Relaxed structures from a DFT study of CCO adsorbed on Co(0001)

They can include metastable forms and reference structures, such as a clean host or a free molecule. Learned potentials proposed many of the starting structures, and made any amorphous part.

A slab (C2Co64O, net moment 103.5 μB), relaxed in rev-vdW-DF2 with the first 32 atoms held:
67
Lattice="9.913 0 0 -4.9565 8.5849 0 0 0 22.5" pbc="T T F"
Co 0 1.431 6
Co 2.478 1.431 6
Co 4.957 1.431 6
Co 7.435 1.431 6
Co -1.239 3.577 6
Co 1.239 3.577 6
Co 3.717 3.577 6
Co 6.196 3.577 6
Co -2.478 5.723 6
Co 0 5.723 6
Co 2.478 5.723 6
Co 4.957 5.723 6
Co -3.717 7.87 6
Co -1.239 7.87 6
Co 1.239 7.87 6
Co 3.717 7.87 6
Co 1.239 0.715 8.001
Co 3.717 0.715 8.001
Co 6.196 0.715 8.001
Co 8.674 0.715 8.001
Co 0 2.862 8.001
Co 2.478 2.862 8.001
Co 4.957 2.862 8.001
Co 7.435 2.862 8.001
Co -1.239 5.008 8.001
Co 1.239 5.008 8.001
Co 3.717 5.008 8.001
Co 6.196 5.008 8.001
Co -2.478 7.154 8.001
Co 0 7.154 8.001
Co 2.478 7.154 8.001
Co 4.957 7.154 8.001
Co 4.961 1.427 10.029
Co 7.443 1.428 10.029
Co -1.24 3.58 10.021
Co 1.244 3.583 10.035
Co 3.73 3.58 10.019
Co 6.202 3.574 10.036
Co -2.475 5.724 10.043
Co 0.011 5.711 10.046
Co 2.477 5.71 10.045
Co 4.965 5.725 10.041
Co -1.231 7.861 10.036
Co 1.245 7.861 10.037
Co 3.72 7.862 10.035
Co 0.018 1.421 10.057
Co 2.472 1.42 10.057
Co -3.712 7.881 10.062
Co 3.754 0.696 11.964
Co 6.2 0.709 11.972
Co 8.645 0.695 11.963
Co -0.067 2.84 11.99
Co 2.554 2.843 11.988
Co 4.965 2.856 11.964
Co 7.436 2.857 11.966
Co -1.255 5.015 11.977
Co 3.74 5.014 11.975
Co 6.199 5 11.979
Co -2.466 7.148 11.979
Co 0.009 7.143 11.977
Co 2.477 7.14 11.974
Co 4.951 7.149 11.977
Co 1.243 0.702 12.104
Co 1.243 5.035 12.081
C 1.237 3.592 13.247
C 1.247 2.263 13.581
O 1.248 1.268 14.312

A slab (C2Co64O, net moment 104 μB), relaxed in rev-vdW-DF2 with the first 32 atoms held:
67
Lattice="9.913 0 0 -4.9565 8.5849 0 0 0 22.5" pbc="T T F"
Co 0 1.431 6
Co 2.478 1.431 6
Co 4.957 1.431 6
Co 7.435 1.431 6
Co -1.239 3.577 6
Co 1.239 3.577 6
Co 3.717 3.577 6
Co 6.196 3.577 6
Co -2.478 5.723 6
Co 0 5.723 6
Co 2.478 5.723 6
Co 4.957 5.723 6
Co -3.717 7.87 6
Co -1.239 7.87 6
Co 1.239 7.87 6
Co 3.717 7.87 6
Co 1.239 0.715 8.001
Co 3.717 0.715 8.001
Co 6.196 0.715 8.001
Co 8.674 0.715 8.001
Co 0 2.862 8.001
Co 2.478 2.862 8.001
Co 4.957 2.862 8.001
Co 7.435 2.862 8.001
Co -1.239 5.008 8.001
Co 1.239 5.008 8.001
Co 3.717 5.008 8.001
Co 6.196 5.008 8.001
Co -2.478 7.154 8.001
Co 0 7.154 8.001
Co 2.478 7.154 8.001
Co 4.957 7.154 8.001
Co 0.007 1.427 10.039
Co 2.488 1.43 10.041
Co 7.438 1.429 10.04
Co -1.232 3.575 10.042
Co 1.244 3.574 10.044
Co 3.723 3.57 10.041
Co 6.201 3.569 10.04
Co -2.473 5.72 10.037
Co 0.006 5.719 10.042
Co 2.485 5.719 10.039
Co 4.963 5.718 10.038
Co -3.709 7.867 10.038
Co -1.229 7.869 10.04
Co 1.242 7.868 10.04
Co 3.723 7.867 10.039
Co 4.963 1.427 10.051
Co 1.242 0.711 11.978
Co 3.678 0.688 12.03
Co 6.243 0.688 12.034
Co 8.679 0.71 11.978
Co 0.003 2.855 11.983
Co 2.463 2.871 11.981
Co 4.961 2.91 12.029
Co 7.457 2.869 11.981
Co -1.24 5.008 11.982
Co 1.247 5.009 11.983
Co 3.722 5.008 11.978
Co 6.199 5.006 11.976
Co 0.005 7.131 11.981
Co -2.475 7.152 11.976
Co 2.485 7.152 11.978
Co 4.962 7.151 11.981
C 4.954 1.433 13.27
C 4.927 1.454 14.594
O 4.904 1.471 15.762

A slab (C2Co64O, net moment 104 μB), relaxed in rev-vdW-DF2 with the first 32 atoms held:
67
Lattice="9.913 0 0 -4.9565 8.5849 0 0 0 22.5" pbc="T T F"
Co 0 1.431 6
Co 2.478 1.431 6
Co 4.957 1.431 6
Co 7.435 1.431 6
Co -1.239 3.577 6
Co 1.239 3.577 6
Co 3.717 3.577 6
Co 6.196 3.577 6
Co -2.478 5.723 6
Co 0 5.723 6
Co 2.478 5.723 6
Co 4.957 5.723 6
Co -3.717 7.87 6
Co -1.239 7.87 6
Co 1.239 7.87 6
Co 3.717 7.87 6
Co 1.239 0.715 8.001
Co 3.717 0.715 8.001
Co 6.196 0.715 8.001
Co 8.674 0.715 8.001
Co 0 2.862 8.001
Co 2.478 2.862 8.001
Co 4.957 2.862 8.001
Co 7.435 2.862 8.001
Co -1.239 5.008 8.001
Co 1.239 5.008 8.001
Co 3.717 5.008 8.001
Co 6.196 5.008 8.001
Co -2.478 7.154 8.001
Co 0 7.154 8.001
Co 2.478 7.154 8.001
Co 4.957 7.154 8.001
Co 0.006 1.428 10.044
Co 2.484 1.423 10.041
Co 4.962 1.422 10.04
Co 7.442 1.428 10.042
Co -1.233 3.572 10.042
Co 1.246 3.572 10.039
Co 3.724 3.571 10.038
Co 6.201 3.574 10.037
Co -2.467 5.723 10.04
Co 0.003 5.721 10.04
Co 2.484 5.72 10.039
Co 4.965 5.721 10.038
Co -3.707 7.868 10.041
Co 1.243 7.868 10.04
Co 3.725 7.866 10.039
Co -1.233 7.866 10.051
Co 1.225 0.724 11.982
Co 6.219 0.722 11.981
Co 8.678 0.708 11.983
Co 3.723 0.762 12.031
Co 0.008 2.862 11.983
Co 2.484 2.861 11.978
Co 4.961 2.859 11.976
Co 7.435 2.862 11.982
Co -1.234 4.984 11.981
Co 1.247 5.005 11.977
Co 3.724 5.004 11.981
Co 6.2 5.005 11.976
Co -2.516 7.126 12.031
Co 0.049 7.126 12.031
Co 2.485 7.149 11.977
Co 4.96 7.15 11.978
C -1.238 7.869 13.27
C -1.238 7.869 14.595
O -1.236 7.868 15.763

A slab (C2Co64O, net moment 104 μB), relaxed in rev-vdW-DF2 with the first 32 atoms held:
67
Lattice="9.913 0 0 -4.9565 8.5849 0 0 0 22.5" pbc="T T F"
Co 0 1.431 6
Co 2.478 1.431 6
Co 4.957 1.431 6
Co 7.435 1.431 6
Co -1.239 3.577 6
Co 1.239 3.577 6
Co 3.717 3.577 6
Co 6.196 3.577 6
Co -2.478 5.723 6
Co 0 5.723 6
Co 2.478 5.723 6
Co 4.957 5.723 6
Co -3.717 7.87 6
Co -1.239 7.87 6
Co 1.239 7.87 6
Co 3.717 7.87 6
Co 1.239 0.715 8.001
Co 3.717 0.715 8.001
Co 6.196 0.715 8.001
Co 8.674 0.715 8.001
Co 0 2.862 8.001
Co 2.478 2.862 8.001
Co 4.957 2.862 8.001
Co 7.435 2.862 8.001
Co -1.239 5.008 8.001
Co 1.239 5.008 8.001
Co 3.717 5.008 8.001
Co 6.196 5.008 8.001
Co -2.478 7.154 8.001
Co 0 7.154 8.001
Co 2.478 7.154 8.001
Co 4.957 7.154 8.001
Co 0.01 1.427 10.035
Co 2.485 1.428 10.035
Co -1.23 3.572 10.027
Co 1.247 3.573 10.04
Co 3.724 3.573 10.028
Co -2.47 5.718 10.034
Co 0.008 5.719 10.038
Co 2.485 5.719 10.04
Co 4.962 5.718 10.035
Co -3.709 7.864 10.041
Co -1.231 7.864 10.034
Co 1.248 7.865 10.028
Co 3.725 7.862 10.034
Co 4.968 1.429 10.057
Co 7.44 1.428 10.058
Co 6.203 3.568 10.057
Co 1.246 0.712 11.976
Co 3.707 0.703 11.981
Co 6.2 0.689 12.041
Co 8.698 0.702 11.981
Co 0.006 2.857 11.975
Co 2.486 2.857 11.974
Co 4.942 2.87 12.043
Co 7.46 2.871 12.042
Co -1.235 5.002 11.972
Co 1.245 5.005 11.982
Co 3.725 5.004 11.974
Co 6.201 5.024 11.981
Co -2.47 7.15 11.976
Co 0.007 7.153 11.972
Co 2.485 7.152 11.975
Co 4.963 7.15 11.976
C 6.208 2.14 13.316
C 6.211 2.139 14.638
O 6.21 2.139 15.807

A slab (C2Co64O, net moment 104 μB), relaxed in rev-vdW-DF2 with the first 32 atoms held:
67
Lattice="9.913 0 0 -4.9565 8.5849 0 0 0 22.5" pbc="T T F"
Co 0 1.431 6
Co 2.478 1.431 6
Co 4.957 1.431 6
Co 7.435 1.431 6
Co -1.239 3.577 6
Co 1.239 3.577 6
Co 3.717 3.577 6
Co 6.196 3.577 6
Co -2.478 5.723 6
Co 0 5.723 6
Co 2.478 5.723 6
Co 4.957 5.723 6
Co -3.717 7.87 6
Co -1.239 7.87 6
Co 1.239 7.87 6
Co 3.717 7.87 6
Co 1.239 0.715 8.001
Co 3.717 0.715 8.001
Co 6.196 0.715 8.001
Co 8.674 0.715 8.001
Co 0 2.862 8.001
Co 2.478 2.862 8.001
Co 4.957 2.862 8.001
Co 7.435 2.862 8.001
Co -1.239 5.008 8.001
Co 1.239 5.008 8.001
Co 3.717 5.008 8.001
Co 6.196 5.008 8.001
Co -2.478 7.154 8.001
Co 0 7.154 8.001
Co 2.478 7.154 8.001
Co 4.957 7.154 8.001
Co 2.486 1.426 10.028
Co 4.963 1.427 10.04
Co 7.441 1.427 10.029
Co -1.234 3.573 10.035
Co 1.247 3.573 10.034
Co 3.724 3.573 10.039
Co 6.202 3.573 10.04
Co -2.471 5.717 10.035
Co 0.008 5.719 10.041
Co 2.486 5.719 10.034
Co 4.965 5.719 10.028
Co -1.23 7.867 10.035
Co 1.246 7.867 10.035
Co 0.007 1.422 10.057
Co -3.713 7.867 10.058
Co 3.728 7.868 10.058
Co 1.264 0.725 12.041
Co 3.722 0.711 11.976
Co 6.203 0.712 11.975
Co 8.659 0.724 12.044
Co 0.005 2.878 11.981
Co 2.482 2.857 11.973
Co 4.962 2.859 11.983
Co 7.442 2.858 11.975
Co -1.233 5.004 11.976
Co 1.246 5.004 11.977
Co 3.723 5.007 11.973
Co 6.202 5.006 11.975
Co -2.455 7.141 11.981
Co 2.466 7.142 11.981
Co 4.961 7.128 12.042
Co 0.006 7.151 11.976
C -4.945 8.578 13.316
C -4.937 8.575 14.638
O -4.931 8.574 15.807
